Relaxed point defects in HfV2O7 (Pa-3)

Each is one defect in a periodic cell, named by the atoms that it adds and removes. Nearby atoms may have rearranged, and its site needn't be the most stable one. Unless it was free, the lattice is the bulk crystal's, which may come from another functional.

N in place of one O atom (Hf8NO55V16, charge +1, atomic moments summing to 1.4 μB), loosely relaxed in r2SCAN:
80
Lattice="8.8744 8.8744 0 8.8744 0 -8.8744 0 8.8744 -8.8744" pbc="T T T"
O 9.677 8.312 -15.953
O 12.443 12.828 -15.957
V 12.201 12.202 -14.421
V 9.894 7.857 -14.338
O 12.821 10.663 -14.183
O 9.478 6.225 -14.135
O 11.516 8.096 -13.897
O 10.661 12.435 -13.8
O 8.875 8.876 -13.313
N 13.31 13.309 -13.312
O 15.958 14.179 -12.825
O 6.231 9.645 -12.731
O 8.262 11.524 -12.491
O 13.8 15.956 -12.454
V 7.851 9.89 -12.288
V 14.419 14.419 -12.207
O 9.646 5.021 -11.519
O 3.618 9.478 -11.524
O 12.491 9.461 -11.532
O 9.692 13.865 -11.52
O 8.069 9.434 -10.673
O 14.172 13.8 -10.669
V 9.891 5.461 -9.898
V 3.411 9.894 -9.892
V 12.297 9.895 -9.903
V 9.898 14.325 -9.899
O 9.441 7.077 -9.679
O 12.757 11.516 -9.693
O 9.439 15.943 -9.702
O 3.85 11.516 -9.649
O 11.525 5.255 -9.49
O 11.526 14.127 -9.46
O 1.794 9.679 -9.443
O 10.679 9.699 -9.443
O 8.874 4.437 -8.875
O 4.436 8.875 -8.874
Hf 8.883 8.883 -8.867
O 13.313 8.87 -8.882
O 8.871 13.311 -8.877
Hf 4.419 4.419 -8.829
O 6.222 3.617 -8.267
O 15.943 8.047 -8.308
O 7.077 8.067 -8.311
O 6.218 12.492 -8.29
O 8.307 1.796 -8.074
O 5.021 6.231 -8.103
O 13.865 6.229 -8.058
O 8.307 10.678 -8.052
V 7.856 3.412 -7.855
V 14.325 7.85 -7.852
V 5.462 7.853 -7.859
V 7.847 12.296 -7.854
O 3.565 3.905 -7.068
O 9.697 8.308 -7.07
O 8.096 3.851 -6.233
O 5.257 8.266 -6.226
O 14.122 8.292 -6.226
O 8.056 12.754 -6.233
V 3.419 3.42 -5.455
V 9.895 7.847 -5.453
O 3.906 1.809 -5.306
O 9.465 6.216 -5.256
O 1.807 3.568 -4.968
O 11.515 8.058 -4.993
Hf 4.418 0.047 -4.456
Hf 0.045 4.419 -4.456
O 4.436 4.438 -4.438
Hf 8.826 4.452 -4.422
Hf 4.452 8.827 -4.424
O 8.869 8.87 -4.439
O 7.066 5.308 -3.909
O 6.227 9.693 -3.883
O 4.967 7.067 -3.568
O 8.285 11.526 -3.624
V 5.455 5.455 -3.421
V 7.848 9.898 -3.424
O 5.309 4.969 -1.809
O 8.047 9.437 -1.808
Hf 4.452 4.453 -0.048
Hf 8.863 8.864 -0.011

N in place of one O atom (Hf8NO55V16, atomic moments summing to 0.7 μB), loosely relaxed in r2SCAN:
80
Lattice="8.8744 8.8744 0 8.8744 0 -8.8744 0 8.8744 -8.8744" pbc="T T T"
O 9.701 8.315 -15.95
O 12.427 12.743 -16.002
V 12.246 12.26 -14.377
V 9.9 7.858 -14.332
O 9.458 6.234 -14.135
O 12.808 10.685 -14.13
O 11.519 8.076 -13.878
O 10.648 12.483 -13.857
O 8.875 8.876 -13.312
N 13.306 13.304 -13.313
O 15.966 14.128 -12.771
O 6.228 9.667 -12.75
O 8.284 11.515 -12.488
O 13.809 15.93 -12.511
V 7.846 9.89 -12.293
V 14.367 14.354 -12.256
O 9.688 5.001 -11.52
O 3.612 9.429 -11.522
O 12.488 9.447 -11.517
O 9.693 13.88 -11.515
O 8.045 9.431 -10.675
O 14.186 13.882 -10.627
V 9.892 5.459 -9.901
V 3.418 9.893 -9.902
V 12.288 9.896 -9.894
V 9.899 14.332 -9.895
O 9.433 7.079 -9.703
O 3.881 11.511 -9.719
O 12.745 11.514 -9.687
O 9.446 15.952 -9.691
O 11.517 5.268 -9.466
O 1.799 9.701 -9.441
O 10.667 9.695 -9.44
O 11.519 14.129 -9.444
Hf 4.447 4.441 -8.878
O 8.874 4.438 -8.874
Hf 13.299 4.432 -8.874
Hf 0.004 8.875 -8.873
O 4.436 8.874 -8.874
Hf 8.869 8.872 -8.879
O 13.313 8.871 -8.881
O 8.872 13.311 -8.877
O 6.231 3.606 -8.29
O 7.074 8.044 -8.312
O 15.955 8.052 -8.311
O 6.225 12.491 -8.305
O 8.315 1.795 -8.05
O 13.877 6.232 -8.064
O 8.299 10.67 -8.064
O 4.991 6.236 -8.033
V 7.855 3.415 -7.851
V 14.334 7.85 -7.859
V 7.847 12.29 -7.859
V 5.455 7.854 -7.848
O 3.61 3.88 -7.076
O 9.684 8.309 -7.082
O 8.055 3.871 -6.231
O 5.265 8.315 -6.228
O 14.128 8.307 -6.24
O 8.056 12.741 -6.238
V 3.42 3.419 -5.463
V 9.886 7.85 -5.463
O 3.879 1.797 -5.274
O 9.432 6.231 -5.263
O 1.8 3.606 -5.005
O 11.507 8.052 -5.014
Hf 13.296 8.884 -4.455
O 4.437 4.438 -4.438
Hf 8.859 4.44 -4.43
Hf 4.449 8.863 -4.425
O 8.87 8.87 -4.438
Hf 8.887 13.306 -4.448
O 7.073 5.27 -3.872
O 6.236 9.699 -3.862
O 4.993 7.078 -3.601
O 8.318 11.513 -3.617
V 5.454 5.457 -3.412
V 7.858 9.896 -3.414
O 5.264 4.993 -1.8
O 8.06 9.438 -1.795

N in place of one O atom (Hf8NO55V16, charge +3), loosely relaxed in r2SCAN:
80
Lattice="8.8744 8.8744 0 8.8744 0 -8.8744 0 8.8744 -8.8744" pbc="T T T"
O 9.657 8.417 -15.897
O 12.597 12.67 -15.918
V 9.89 7.861 -14.326
V 12.352 12.296 -14.284
O 9.482 6.223 -14.213
O 12.769 10.689 -13.948
O 10.727 12.638 -13.869
O 11.476 8.117 -13.835
O 13.343 13.403 -13.294
Hf 17.651 13.414 -13.334
O 8.79 8.778 -13.237
Hf 4.684 8.886 -13.18
Hf 8.879 13.151 -13.196
O 6.262 9.959 -12.845
O 15.924 14.285 -12.736
O 16.904 11.693 -12.423
V 7.889 9.87 -12.26
O 8.575 11.429 -12.329
O 13.843 16.023 -12.311
V 14.321 14.364 -12.211
O 9.668 14.201 -11.665
O 9.672 5.118 -11.569
O 3.505 9.427 -11.625
O 12.703 9.286 -11.447
O 7.883 9.331 -10.673
O 14.15 13.798 -10.627
V 9.882 14.419 -9.952
V 9.848 5.457 -9.911
V 3.397 9.834 -9.945
V 12.278 9.853 -9.903
O 3.89 11.43 -9.706
O 12.744 11.474 -9.705
O 10.604 9.685 -9.641
O 9.43 15.998 -9.57
O 9.484 7.082 -9.536
O 11.486 14.118 -9.477
O 11.424 5.118 -9.395
O 1.801 9.659 -9.417
O 8.717 4.438 -9.009
O 4.493 8.779 -9.046
O 8.851 13.323 -9.041
Hf 8.828 8.91 -8.929
Hf 8.828 0.078 -8.808
Hf 13.268 13.269 -8.848
O 13.156 8.887 -8.701
O 6.248 12.536 -8.387
O 15.865 8.16 -8.259
O 13.848 6.238 -8.163
O 7.133 8.023 -8.214
O 6.17 3.654 -8.113
O 8.304 10.717 -8.128
O 8.287 1.878 -7.982
O 4.964 6.2 -8.041
V 5.456 7.823 -7.904
V 7.861 12.347 -7.928
V 7.835 3.505 -7.809
V 14.259 7.84 -7.817
O 3.471 3.595 -7.065
O 9.97 8.829 -7.051
O 5.136 8.373 -6.341
O 8.073 12.814 -6.303
O 8.235 4.087 -6.24
O 13.99 8.172 -6.139
V 3.211 3.086 -5.494
V 10.476 8.958 -5.496
O 12.047 10.059 -5.354
N 10.342 7.047 -5.126
O 1.679 3.525 -5.008
O 11.534 7.232 -4.956
O 4.378 3.882 -4.482
Hf 4.468 8.783 -4.451
O 9.275 9.434 -4.407
O 6.385 9.457 -3.979
O 6.99 4.991 -3.925
O 4.878 6.777 -3.946
V 5.333 5.19 -3.574
V 7.851 10.031 -3.376
O 5.086 4.911 -1.932
O 8.076 9.529 -1.787
Hf 4.403 4.385 -0.031

N in place of one O atom (Hf8NO55V16, charge +2, atomic moments summing to 0.7 μB), loosely relaxed in r2SCAN:
80
Lattice="8.8744 8.8744 0 8.8744 0 -8.8744 0 8.8744 -8.8744" pbc="T T T"
O 9.616 8.391 -15.905
O 12.593 12.7 -15.903
V 9.858 7.865 -14.324
V 12.357 12.297 -14.273
O 9.48 6.219 -14.204
O 12.786 10.683 -13.973
O 11.446 8.158 -13.841
O 10.731 12.594 -13.833
O 8.729 8.763 -13.257
O 13.361 13.372 -13.268
Hf 17.663 13.394 -13.323
Hf 4.526 8.745 -13.198
Hf 8.88 13.168 -13.207
O 6.145 9.819 -12.824
O 15.95 14.292 -12.723
O 8.414 11.43 -12.458
O 16.883 11.708 -12.398
V 7.781 9.846 -12.294
V 14.351 14.322 -12.174
O 13.864 15.966 -12.22
O 9.706 5.09 -11.566
O 3.509 9.448 -11.582
O 9.659 14.072 -11.578
O 12.723 9.272 -11.442
O 7.874 9.374 -10.687
O 14.205 13.733 -10.595
V 9.847 5.467 -9.916
V 3.416 9.852 -9.916
V 12.276 9.855 -9.909
V 9.91 14.41 -9.908
O 10.595 9.714 -9.705
O 3.91 11.451 -9.677
O 12.746 11.474 -9.718
O 9.472 7.1 -9.611
O 9.459 16.007 -9.596
O 11.419 5.144 -9.374
O 1.826 9.677 -9.373
O 11.522 14.122 -9.446
O 8.694 4.465 -9.02
O 4.508 8.782 -9.026
Hf 8.846 8.923 -8.94
O 8.888 13.361 -8.936
Hf 8.84 0.079 -8.844
Hf 13.284 13.247 -8.823
O 13.12 8.903 -8.671
O 6.25 12.586 -8.373
O 15.858 8.196 -8.332
O 13.86 6.26 -8.172
O 7.145 8.019 -8.231
O 8.267 10.73 -8.166
O 6.179 3.615 -8.092
O 8.331 1.889 -8.001
O 4.994 6.186 -8.042
V 5.476 7.813 -7.904
V 7.854 12.354 -7.905
V 7.849 3.504 -7.814
V 14.271 7.864 -7.827
O 3.495 3.577 -7.058
O 9.983 8.833 -7.146
O 8.255 4.105 -6.258
O 5.161 8.352 -6.334
O 8.056 12.764 -6.262
O 14.088 8.181 -6.148
V 10.435 8.904 -5.553
V 3.225 3.066 -5.48
O 12.023 10.084 -5.359
N 10.374 7.082 -5.088
O 1.705 3.552 -5
O 11.623 7.461 -4.923
O 4.41 3.87 -4.475
Hf 4.465 8.78 -4.456
O 9.193 9.48 -4.514
O 4.838 6.768 -3.952
O 6.364 9.463 -3.964
O 6.998 5.051 -3.94
V 5.335 5.191 -3.577
V 7.861 10.033 -3.414
O 5.093 4.917 -1.93
O 8.141 9.511 -1.831
Hf 4.4 4.414 -0.02

N in place of one O atom (Hf16NO111V32, charge -1), relaxed in r2SCAN:
160
Lattice="8.8744 -8.8744 -8.8744 8.8744 8.8744 -8.8744 8.8744 -8.8744 8.8744" pbc="T T T"
V 18.772 -1.028 -14.334
O 18.314 -2.646 -14.13
Hf 13.318 -0.002 -13.309
O 15.105 0.82 -12.755
O 15.946 -3.611 -12.746
O 13.866 -1.803 -12.485
V 14.328 -3.422 -12.286
O 18.568 -3.873 -11.509
O 12.495 0.563 -11.519
O 14.128 -3.879 -10.667
O 16.931 0.563 -10.669
V 21.168 -7.856 -9.886
V 18.763 -3.423 -9.889
V 12.292 1.021 -9.898
V 9.894 5.456 -9.896
O 12.743 -6.234 -9.698
O 21.62 -6.234 -9.691
O 18.312 -1.802 -9.691
O 12.75 2.643 -9.699
O 10.672 0.833 -9.463
O 10.671 -8.054 -9.437
O 19.547 -8.056 -9.429
O 11.511 -3.608 -9.435
O 20.383 -3.623 -9.433
O 11.512 5.259 -9.431
O 22.19 -8.879 -8.864
O 8.867 -4.438 -8.866
Hf 13.298 -4.435 -8.865
O 17.74 -4.445 -8.87
Hf 22.186 -4.439 -8.872
O 13.311 0 -8.872
Hf 17.741 -0.001 -8.88
Hf 13.307 4.433 -8.869
Hf 8.895 -0.014 -8.839
O 15.098 -5.267 -8.306
O 15.953 -0.832 -8.318
O 8.309 -7.088 -8.054
O 8.3 1.805 -8.066
O 17.179 -7.085 -8.037
O 13.878 -2.645 -8.048
V 14.334 -1.023 -7.851
V 16.717 -5.467 -7.848
O 9.697 -9.449 -7.083
O 18.568 -9.445 -7.077
O 12.477 -5.002 -7.075
O 21.36 -5.003 -7.078
O 9.696 -0.552 -7.127
O 12.486 3.871 -7.075
O 14.133 -9.439 -6.234
O 23.014 -9.445 -6.23
O 8.036 -5.032 -6.231
O 16.919 -5.002 -6.231
O 14.161 -0.562 -6.235
O 8.051 3.875 -6.234
V 18.771 -9.901 -5.46
V 21.162 -5.466 -5.46
V 9.899 -1.014 -5.457
V 18.772 -1.025 -5.462
V 12.292 3.414 -5.453
V 12.289 -5.457 -5.45
O 18.313 -11.522 -5.256
O 12.767 -7.076 -5.261
O 21.62 -7.086 -5.266
N 9.447 -2.599 -5.281
O 18.316 -2.648 -5.262
O 12.764 1.805 -5.251
O 11.519 -9.699 -5.004
O 20.393 -9.7 -5.004
O 10.675 -5.297 -4.984
O 19.542 -5.27 -5.004
O 11.567 -0.843 -4.977
O 10.672 3.612 -4.992
Hf 8.893 -4.381 -4.464
O 13.312 -13.306 -4.434
Hf 17.746 -13.318 -4.428
O 8.88 -8.882 -4.444
Hf 13.312 -8.87 -4.437
O 17.752 -8.881 -4.44
O 13.309 -4.428 -4.431
Hf 17.749 -4.443 -4.436
O 22.175 -4.446 -4.436
Hf 4.451 -0.003 -4.437
O 8.836 0.027 -4.39
Hf 13.276 -0.028 -4.445
O 17.751 -0.007 -4.442
O 4.434 4.43 -4.435
Hf 8.869 4.422 -4.431
O 15.951 -12.487 -3.869
O 15.107 -8.06 -3.87
O 7.061 -3.643 -3.856
O 15.96 -3.626 -3.868
O 6.209 0.837 -3.865
O 15.115 0.819 -3.871
O 13.872 -10.67 -3.612
O 8.309 -6.249 -3.619
O 17.19 -6.235 -3.616
O 4.999 -1.802 -3.619
O 13.916 -1.795 -3.587
O 8.3 2.66 -3.602
V 14.331 -12.288 -3.413
V 7.857 -7.851 -3.421
V 16.731 -7.858 -3.413
V 5.45 -3.425 -3.412
V 14.34 -3.418 -3.407
V 7.841 1.026 -3.403
V 16.724 1.014 -3.418
O 18.573 -12.771 -2.636
O 12.48 -8.31 -2.644
O 9.685 -3.913 -2.612
O 18.578 -3.877 -2.642
O 3.606 0.558 -2.641
O 12.502 0.565 -2.624
O 14.13 -12.747 -1.794
O 16.929 -8.308 -1.805
O 5.247 -3.872 -1.787
O 14.141 -3.882 -1.787
O 8.032 0.579 -1.767
O 16.926 0.554 -1.795
V 18.761 -12.293 -1.018
V 12.281 -7.852 -1.025
V 9.889 -3.427 -1.01
V 3.414 1.019 -1.024
O 18.298 -10.677 -0.859
O 12.742 -6.233 -0.824
O 9.429 -1.804 -0.825
O 18.313 -1.798 -0.827
O 10.663 -8.047 -0.565
O 11.514 -3.618 -0.556
O 13.295 -8.874 -0.004
O 8.868 -4.442 0.024
Hf 13.307 -4.439 0
O 17.744 -4.433 -0.003
O 4.438 -0.002 -0.002
Hf 8.87 -0.004 -0.012
Hf 17.747 -0.002 -0.001
O 15.932 -9.692 0.533
O 15.099 -14.143 0.564
O 6.227 -5.263 0.571
O 15.099 -5.262 0.569
O 7.076 -0.833 0.571
O 15.955 -0.835 0.566
O 13.868 -11.517 0.819
O 8.305 -7.085 0.832
O 4.997 -2.643 0.828
O 13.874 -2.647 0.829
V 16.721 -14.342 1.026
V 14.326 -9.894 1.013
V 7.846 -5.466 1.033
V 16.722 -5.457 1.02
V 5.457 -1.024 1.023
V 14.336 -1.029 1.026
O 9.696 -9.441 1.792
O 12.485 -5.005 1.798
O 14.133 -9.432 2.632
O 8.043 -5.008 2.652
V 12.286 -5.464 3.416
O 12.739 -7.083 3.611
O 11.516 -9.698 3.869
O 10.667 -5.264 3.872
O 8.309 -6.237 5.26
